Relaxed point defects in Zr2N2Se (I4/mmm)

Each is one defect in a periodic cell, named by the atoms that it adds and removes. Nearby atoms may have rearranged, and its site needn't be the most stable one. Unless it was free, the lattice is the bulk crystal's, which may come from another functional.

One N vacancy (N23Se12Zr24, charge +3), loosely relaxed in r2SCAN:
59
Lattice="7.4386 -7.4386 0 9.2982 1.8596 -5.8497 9.2982 1.8596 5.8497" pbc="T T T"
Zr 14.647 -3.698 -4.071
Zr 11.106 -0.028 -3.925
Zr 7.48 0.063 -3.93
N 15.093 -5.375 -3.004
N 12.976 -3.698 -2.985
N 18.375 -2.07 -3.019
N 13.017 0.001 -3.016
N 11.159 -5.562 -2.904
N 15.009 -2.006 -2.888
N 11.13 -1.83 -2.858
N 9.304 -0.021 -2.875
N 16.734 0.015 -2.868
N 5.661 0.064 -2.942
N 14.902 1.835 -2.853
N 11.023 2.016 -2.898
Zr 13.043 -5.559 -1.965
Zr 20.424 -1.884 -1.967
Zr 13.043 -1.847 -1.971
Zr 12.979 1.848 -1.97
Zr 9.267 -1.919 -1.896
Zr 5.637 -1.841 -1.91
Zr 16.767 1.913 -1.889
Zr 16.729 -1.65 -1.79
Zr 9.31 1.636 -1.787
Se 8.039 -7.301 -0.008
Se 14.856 -4.301 -0.027
Se 22.631 -3.868 -0.002
Se 6.839 -3.839 -0.001
Se 10.858 -3.547 -0.007
Se 18.656 -3.131 -0.031
Se 14.652 -0.601 0.012
Se 7.925 -0.412 0.015
Se 21.692 -0.082 0.023
Se 4.352 0.111 0.022
Se 18.077 0.407 0.017
Se 11.384 0.598 0.007
Zr 9.54 -5.6 1.759
Zr 13.118 -5.597 1.939
Zr 9.257 -1.917 1.919
Zr 5.633 -1.827 1.934
Zr 16.728 -1.81 1.903
Zr 20.357 -1.841 1.936
Zr 9.301 1.82 1.899
Zr 13.026 -1.835 2
Zr 13.009 1.846 1.989
N 16.731 -3.717 2.842
N 11.203 -5.601 2.86
N 14.921 -5.591 2.941
N 13.012 -3.728 2.947
N 11.069 -1.921 2.909
N 14.868 -1.85 2.926
N 18.549 -1.849 2.938
N 9.305 -0.016 2.903
N 16.719 0.024 2.907
N 11.167 1.854 2.914
N 13.015 0.008 3.025
Zr 14.914 -3.692 3.885
Zr 18.551 -3.748 3.88
Zr 11.09 -0.018 3.934

One interstitial N atom (N25Se12Zr24, charge +3), loosely relaxed in r2SCAN:
61
Lattice="7.4386 -7.4386 0 9.2982 1.8596 -5.8497 9.2982 1.8596 5.8497" pbc="T T T"
Zr 11.135 -0.068 -4.031
Zr 14.782 -3.737 -3.906
N 11.021 1.86 -3.099
N 15.015 -5.591 -2.954
N 11.177 -1.906 -2.971
N 9.321 -0.166 -2.988
N 12.955 0.019 -2.98
N 13.036 -3.722 -2.945
N 20.362 -3.661 -2.85
N 14.896 -1.785 -2.939
N 14.766 1.924 -2.898
N 16.452 -3.679 -2.249
Zr 13.011 -5.616 -1.971
N 17.614 -3.663 -2.008
Zr 9.326 -1.994 -1.959
Zr 12.991 -1.857 -1.954
Zr 12.888 1.812 -1.97
Zr 9.291 -5.547 -1.93
Zr 16.677 -1.335 -1.937
Zr 9.29 1.44 -1.847
Se 3.725 -3.109 -0.056
Se 7.818 -0.128 -0.078
Se 11.759 -0.145 -0.06
Se 15.377 0.262 -0.056
Se 14.354 -3.682 0.018
Se 10.646 -3.515 -0.018
Se 22.37 -3.245 0.004
Se 18.784 -0.647 -0.007
Se 3.95 0.548 0.018
Se 18.607 3.041 -0.047
Se 7.221 -4.398 0.063
Se 18.455 -4.358 0.056
Zr 9.464 -5.501 1.83
Zr 9.313 -1.772 1.802
Zr 16.742 -5.535 1.938
Zr 12.978 -1.873 1.885
Zr 20.484 -1.899 1.884
Zr 5.436 -1.765 1.866
Zr 16.741 -1.843 1.891
Zr 12.984 1.831 1.932
Zr 16.753 1.792 1.888
Zr 12.947 -5.496 1.968
N 7.388 -1.665 2.696
N 14.834 -5.519 2.849
N 9.152 -3.632 2.81
N 14.849 -1.857 2.839
N 18.597 -1.923 2.842
N 16.722 -3.704 2.923
N 20.476 -3.719 2.909
N 11.11 -1.821 2.852
N 16.739 -0.058 2.948
N 9.284 0.043 2.874
N 13.008 0.017 2.89
N 14.913 1.858 2.868
N 12.935 -3.662 2.964
N 11.162 1.873 2.959
Zr 7.415 0.133 3.848
Zr 14.842 -3.676 3.889
Zr 11.066 -3.615 3.888
Zr 11.107 0.005 3.892
Zr 14.819 -0.037 3.853

One interstitial N atom (N25Se12Zr24, charge +2, atomic moments summing to 0.7 μB), loosely relaxed in r2SCAN:
61
Lattice="7.4386 -7.4386 0 9.2982 1.8596 -5.8497 9.2982 1.8596 5.8497" pbc="T T T"
Zr 11.154 -0.049 -4.024
Zr 15.006 -3.664 -3.688
N 13.095 -3.733 -3.056
N 11.183 -1.917 -3.007
N 9.337 -0.145 -2.987
N 12.989 0.002 -2.969
N 11.075 1.835 -3.042
N 11.177 -5.57 -2.93
N 15.014 -5.607 -2.946
N 7.434 -1.904 -2.85
N 14.918 -1.781 -2.826
N 16.869 -3.724 -2.335
Zr 13.035 -5.595 -1.998
Zr 9.342 -1.975 -1.966
Zr 12.973 -1.872 -1.978
Zr 12.931 1.858 -2
Zr 16.753 -1.451 -1.924
Zr 9.312 1.548 -1.881
N 17.809 -3.343 -1.451
Se 21.832 -3.668 -0.086
Se 10.588 -3.589 -0.073
Se 3.694 -3.181 -0.079
Se 11.761 -0.177 -0.08
Se 7.864 -0.08 -0.069
Se 14.344 -3.75 0.019
Se 18.788 -0.661 -0.011
Se 15.42 0.197 -0.032
Se 4.088 0.376 -0.047
Se 18.66 3.099 -0.04
Se 7.1 -4.406 0.075
Se 18.22 -4.403 0.086
Zr 9.314 -1.729 1.778
Zr 9.308 -5.508 1.895
Zr 12.944 -5.486 1.928
Zr 20.504 -1.91 1.851
Zr 5.471 -1.779 1.866
Zr 12.968 -1.844 1.896
Zr 16.725 -1.806 1.919
Zr 16.779 1.79 1.908
Zr 13.056 1.892 1.872
Zr 16.613 -5.536 1.959
N 9.18 -3.589 2.675
N 7.405 -1.695 2.708
N 18.599 -1.922 2.827
N 11.14 1.915 2.796
N 11.056 -5.531 2.863
N 14.777 -5.516 2.95
N 16.669 -3.682 2.936
N 11.108 -1.775 2.856
N 14.824 -1.826 2.86
N 5.486 0.057 2.889
N 9.25 0.071 2.898
N 13.01 0.067 2.856
N 14.927 1.878 2.856
N 12.909 -3.661 2.965
Zr 11.001 -3.647 3.816
Zr 11.107 0.075 3.839
Zr 18.57 -3.693 3.879
Zr 14.814 -3.626 3.894
Zr 14.779 0.021 3.876
Zr 7.378 0.075 3.864

Se in place of one N atom (N23Se13Zr24, charge +1), relaxed in r2SCAN:
60
Lattice="7.4386 -7.4386 0 9.2982 1.8596 -5.8497 9.2982 1.8596 5.8497" pbc="T T T"
Zr 14.793 -3.692 -4.009
Zr 11.15 -0.022 -3.977
N 13.008 -3.692 -3.203
N 9.284 -0.102 -3.053
N 13.014 -0.003 -3.035
N 5.687 0.054 -2.974
N 11.212 -5.544 -2.913
N 15.117 -5.379 -2.87
N 18.289 -2.077 -2.924
N 11.119 -1.881 -2.927
N 11.035 1.931 -2.869
N 14.964 -1.94 -2.85
Zr 13.041 -5.545 -2.027
Zr 9.245 -1.959 -1.993
Zr 12.975 -1.877 -2.045
Zr 20.306 -1.867 -1.976
Zr 13 1.841 -1.994
Zr 16.681 -1.548 -1.79
Zr 9.337 1.493 -1.801
Se 16.726 -3.784 -0.183
Se 19.984 -3.764 -0.06
Se 23.357 -3.655 -0.061
Se 13.545 -3.615 -0.071
Se 7.917 -0.243 -0.066
Se 11.471 0.038 -0.066
Se 4.335 0.209 -0.089
Se 21.771 0.271 -0.051
Se 15.004 0.384 -0.094
Se 6.663 -3.74 -0.036
Se 10.168 -3.7 -0.022
Se 18.433 -0.36 0.002
Se 0.788 -0.059 -0.026
Zr 9.409 -5.624 1.809
Zr 12.973 -5.528 1.849
Zr 20.376 -1.844 1.832
Zr 5.553 -1.85 1.859
Zr 12.926 -1.908 1.948
Zr 16.747 -1.915 1.885
Zr 9.195 -1.849 1.884
Zr 13.076 1.847 1.902
Zr 9.34 1.859 1.898
Zr 16.743 1.861 1.851
N 14.855 -5.524 2.694
N 11.117 -5.569 2.777
N 11.011 -1.903 2.848
N 14.84 -1.905 2.765
N 18.57 -1.932 2.85
N 5.543 0.043 2.833
N 16.71 -0.04 2.84
N 11.222 1.857 2.816
N 7.385 -1.774 2.863
N 9.276 0.027 2.94
N 13.035 -0.016 2.899
N 16.757 -3.764 2.978
N 12.911 -3.718 3.036
Zr 14.867 -3.717 3.837
Zr 14.887 -0.057 3.837
Zr 7.359 0.127 3.819
Zr 18.641 -3.772 3.894
Zr 11.146 0.002 3.852

Se in place of one N atom (N23Se13Zr24, charge +2, atomic moments summing to 0.7 μB), relaxed in r2SCAN:
60
Lattice="7.4386 -7.4386 0 9.2982 1.8596 -5.8497 9.2982 1.8596 5.8497" pbc="T T T"
Zr 14.765 -3.688 -4.024
Zr 11.155 -0.018 -3.999
N 12.994 -3.689 -3.168
N 9.285 -0.104 -3.073
N 11.12 -1.871 -2.958
N 5.68 0.043 -2.969
N 13.012 -0.004 -3.033
N 11.208 -5.56 -2.941
N 15.109 -5.381 -2.902
N 18.312 -2.07 -2.948
N 14.961 -1.935 -2.859
N 11.041 1.934 -2.886
Zr 13.026 -5.556 -2.031
Zr 9.266 -1.947 -1.979
Zr 12.96 -1.866 -2.037
Zr 20.325 -1.869 -1.962
Zr 13.004 1.832 -1.985
Zr 16.694 -1.518 -1.832
Zr 9.327 1.483 -1.848
Se 16.63 -3.768 -0.185
Se 13.743 -3.646 -0.067
Se 23.152 -3.622 -0.062
Se 7.921 -0.188 -0.063
Se 11.49 -0.055 -0.073
Se 4.304 0.228 -0.077
Se 15.021 0.386 -0.09
Se 19.682 -3.789 -0.045
Se 6.76 -3.749 -0.036
Se 10.383 -3.691 -0.027
Se 18.452 -0.354 -0.004
Se 0.686 -0.043 -0.035
Se 21.845 0.263 -0.049
Zr 9.443 -5.622 1.794
Zr 5.546 -1.856 1.849
Zr 20.376 -1.853 1.83
Zr 16.728 1.858 1.842
Zr 12.98 -5.536 1.867
Zr 12.927 -1.899 1.942
Zr 16.756 -1.888 1.912
Zr 9.225 -1.842 1.871
Zr 9.335 1.843 1.921
Zr 13.069 1.837 1.895
N 14.86 -5.53 2.733
N 11.129 -5.576 2.815
N 14.842 -1.899 2.774
N 7.395 -1.763 2.834
N 5.545 0.031 2.839
N 11.219 1.848 2.825
N 11.021 -1.905 2.868
N 18.582 -1.923 2.878
N 13.032 -0.017 2.9
N 16.718 -0.027 2.867
N 16.761 -3.756 2.968
N 12.916 -3.714 3.016
N 9.28 0.019 2.952
Zr 14.868 -3.711 3.845
Zr 14.881 -0.061 3.85
Zr 7.36 0.119 3.835
Zr 18.639 -3.779 3.895
Zr 11.148 -0.003 3.868

Zr in place of one N atom (N23Se12Zr25, charge +1), loosely relaxed in r2SCAN:
60
Lattice="7.4386 -7.4386 0 9.2982 1.8596 -5.8497 9.2982 1.8596 5.8497" pbc="T T T"
Zr 14.306 -3.66 -4.291
Zr 7.491 0.217 -3.962
Zr 11.057 -3.627 -3.861
Zr 14.903 -0.033 -3.868
Zr 11.101 0.064 -3.934
N 15.11 -5.277 -3.027
N 18.421 -1.999 -2.953
N 12.995 0.037 -2.956
N 5.653 0.094 -2.959
N 10.922 2.124 -3.032
N 9.254 -3.723 -2.882
N 12.903 -3.66 -2.873
Zr 16.731 -3.573 -2.932
N 15.037 -1.988 -2.852
N 11.152 -1.792 -2.872
N 9.306 -0.043 -2.945
N 14.877 1.857 -2.875
N 20.545 -3.689 -2.8
Zr 13.041 -5.527 -1.969
Zr 5.633 -1.789 -1.996
Zr 12.953 1.875 -1.968
Zr 9.312 -5.6 -1.935
Zr 9.246 -1.873 -1.949
Zr 13.071 -1.812 -1.9
Zr 20.327 -1.811 -1.922
Zr 9.309 1.449 -1.606
Zr 16.797 -1.248 -1.507
Se 17.823 -3.628 -0.185
Se 7.519 -0.654 -0.052
Se 3.978 0.401 -0.072
Se 18.723 3.037 -0.073
Se 14.524 -4.327 0.022
Se 22.442 -3.966 -0.006
Se 4.087 -3.329 -0.006
Se 10.919 -3.268 0.001
Se 19.031 -0.357 0.011
Se 11.371 0.454 0.001
Se 14.708 -0.463 0.083
Se 7.457 -4.677 0.216
Zr 9.846 -5.506 1.592
Zr 16.768 -5.484 1.901
Zr 9.271 -1.91 1.875
Zr 16.727 -1.84 1.927
Zr 13.042 1.861 1.945
Zr 13.072 -5.543 2.02
Zr 13.021 -1.869 1.982
N 9.311 0.018 2.762
N 16.742 0.063 2.756
N 14.926 -5.517 2.943
N 20.451 -3.695 2.872
N 11.105 -1.882 2.88
N 14.913 -1.841 2.941
N 7.468 -1.735 2.917
N 11.171 1.885 2.906
N 16.744 -3.7 2.95
N 13.026 0.023 2.955
N 12.999 -3.666 3.06
Zr 11.07 -0.003 3.846
Zr 14.903 -3.651 3.938
Zr 7.493 0.127 3.901

Zr in place of one N atom (N23Se12Zr25, charge +7), loosely relaxed in r2SCAN:
60
Lattice="7.4386 -7.4386 0 9.2982 1.8596 -5.8497 9.2982 1.8596 5.8497" pbc="T T T"
Zr 14.637 -3.711 -3.986
Zr 11.2 -3.682 -3.871
Zr 11.077 0.185 -3.88
N 14.826 -1.81 -3.066
N 9.195 -0.115 -3.059
N 14.902 -5.525 -2.966
N 20.299 -3.702 -2.952
N 11.153 -1.773 -3.027
N 12.923 0.138 -2.93
N 11.165 -5.597 -2.846
N 13.01 -3.699 -2.827
N 18.102 -2.163 -2.817
N 10.793 2.072 -2.644
Zr 9.243 -1.989 -2.02
Zr 12.915 -1.754 -1.982
Zr 12.981 -5.618 -1.926
Zr 13.174 1.882 -1.892
Zr 16.372 -1.262 -1.839
Zr 8.911 1.279 -1.72
Zr 18.091 -3.726 -1.536
Se 15.808 -3.704 -0.253
Se 22.983 -3.996 -0.101
Se 18.159 0.177 -0.09
Se 11.473 -3.999 -0.007
Se 7.85 -3.373 -0.029
Se 3.505 -0.501 0.027
Se 22.33 -0.515 -0.019
Se 10.681 -0.263 -0.008
Se 14.381 -0.253 -0.014
Se 6.954 0.259 -0.042
Se 7.709 -6.847 0.112
Se 19.806 -3.753 0.204
Zr 9.492 -5.336 1.462
Zr 5.422 -1.742 1.764
Zr 16.654 1.812 1.812
Zr 12.951 -5.563 1.858
Zr 9.256 -1.783 1.899
Zr 12.954 -1.833 1.94
Zr 16.68 -1.849 1.88
Zr 9.328 1.864 1.872
Zr 13.023 1.817 2.042
N 14.87 -5.529 2.717
N 7.325 -1.679 2.725
N 18.599 -1.883 2.775
N 13.003 -3.744 2.879
N 16.731 -3.71 2.853
N 14.827 -1.897 2.879
N 9.297 0.026 2.892
N 16.683 -0.036 2.894
N 5.533 0.053 2.866
N 11.138 1.837 2.927
N 14.877 1.806 2.91
N 11.019 -1.975 2.956
N 12.94 -0.078 2.992
Zr 7.445 0.154 3.812
Zr 14.885 -3.763 3.864
Zr 18.534 -3.714 3.857
Zr 11.108 0.012 3.94
Zr 14.874 -0.039 3.906
Zr 11.339 -3.685 3.961

Zr in place of one N atom (N23Se12Zr25, charge +2, atomic moments summing to 0.8 μB), loosely relaxed in r2SCAN:
60
Lattice="7.4386 -7.4386 0 9.2982 1.8596 -5.8497 9.2982 1.8596 5.8497" pbc="T T T"
Zr 14.324 -3.649 -4.268
Zr 7.494 0.209 -3.957
Zr 11.049 -3.629 -3.867
Zr 14.908 -0.032 -3.867
Zr 11.091 0.054 -3.917
N 15.129 -5.27 -3.028
N 18.431 -1.998 -2.955
N 13.004 0.028 -2.956
N 5.658 0.1 -2.95
N 10.941 2.105 -3.029
N 9.252 -3.726 -2.89
N 12.9 -3.659 -2.885
Zr 16.744 -3.574 -2.907
N 11.148 -1.796 -2.864
N 9.3 -0.039 -2.916
N 14.883 1.857 -2.889
N 20.538 -3.695 -2.837
N 15.068 -2.016 -2.847
Zr 13.018 -5.525 -1.966
Zr 5.632 -1.796 -2
Zr 12.969 1.87 -1.977
Zr 9.31 -5.603 -1.94
Zr 9.243 -1.891 -1.945
Zr 13.06 -1.817 -1.897
Zr 20.329 -1.821 -1.931
Zr 9.251 1.444 -1.571
Zr 16.772 -1.24 -1.498
Se 17.795 -3.635 -0.212
Se 7.545 -0.63 -0.052
Se 3.951 0.4 -0.084
Se 18.715 3.035 -0.064
Se 14.519 -4.332 0.01
Se 22.409 -3.939 -0.001
Se 4.085 -3.324 -0.002
Se 10.942 -3.255 0.001
Se 19.035 -0.365 0.015
Se 11.384 0.463 0
Se 14.705 -0.447 0.08
Se 7.46 -4.647 0.188
Zr 9.823 -5.531 1.588
Zr 16.775 -5.489 1.901
Zr 9.278 -1.905 1.883
Zr 16.726 -1.837 1.916
Zr 13.043 1.86 1.947
Zr 13.091 -5.531 2.017
Zr 13.014 -1.866 1.979
N 9.315 0.017 2.773
N 16.743 0.062 2.757
N 14.931 -5.515 2.945
N 16.745 -3.7 2.935
N 20.444 -3.693 2.867
N 11.109 -1.884 2.893
N 14.911 -1.842 2.927
N 7.472 -1.737 2.92
N 11.173 1.883 2.908
N 13.029 0.023 2.956
N 13.002 -3.67 3.057
Zr 14.911 -3.642 3.934
Zr 11.075 -0.002 3.855
Zr 7.498 0.132 3.901

Zr in place of one N atom (N23Se12Zr25, charge +6, atomic moments summing to 0.7 μB), loosely relaxed in r2SCAN:
60
Lattice="7.4386 -7.4386 0 9.2982 1.8596 -5.8497 9.2982 1.8596 5.8497" pbc="T T T"
Zr 14.657 -3.725 -4.004
Zr 11.192 -3.704 -3.867
Zr 11.08 0.155 -3.875
N 14.87 -1.844 -3.073
N 14.93 -5.524 -2.961
N 11.153 -1.808 -2.999
N 9.195 -0.13 -3.043
N 13.022 -3.716 -2.855
N 20.276 -3.7 -2.927
N 18.187 -2.033 -2.875
N 12.93 0.089 -2.939
N 11.169 -5.608 -2.833
N 10.812 2.006 -2.656
Zr 9.241 -1.996 -2.015
Zr 12.943 -1.786 -1.987
Zr 12.997 -5.62 -1.933
Zr 13.11 1.851 -1.893
Zr 16.423 -1.307 -1.839
Zr 8.955 1.288 -1.722
Zr 18.131 -3.694 -1.644
Se 15.846 -3.695 -0.253
Se 22.956 -3.983 -0.075
Se 18.179 0.163 -0.079
Se 11.519 -3.943 -0.012
Se 7.817 -3.329 -0.041
Se 3.476 -0.461 0.044
Se 22.32 -0.497 -0.009
Se 10.636 -0.26 0.014
Se 14.361 -0.221 -0.026
Se 6.937 0.285 -0.034
Se 7.662 -6.811 0.108
Se 19.73 -3.737 0.205
Zr 9.535 -5.302 1.423
Zr 5.441 -1.747 1.778
Zr 16.664 1.813 1.815
Zr 12.943 -5.569 1.881
Zr 16.679 -1.863 1.881
Zr 9.216 -1.829 1.931
Zr 12.958 -1.823 1.944
Zr 9.304 1.835 1.869
Zr 13.034 1.822 2.021
N 14.852 -5.539 2.737
N 7.309 -1.659 2.732
N 16.722 -3.726 2.848
N 18.589 -1.898 2.786
N 12.996 -3.741 2.891
N 14.83 -1.899 2.888
N 9.278 0.028 2.929
N 16.679 -0.044 2.886
N 5.488 0.054 2.885
N 11.139 1.833 2.891
N 14.887 1.812 2.908
N 11.041 -1.939 2.967
N 12.959 -0.06 2.989
Zr 18.524 -3.738 3.847
Zr 7.416 0.135 3.832
Zr 14.888 -3.77 3.871
Zr 11.11 0.016 3.931
Zr 14.883 -0.04 3.911
Zr 11.326 -3.658 3.957
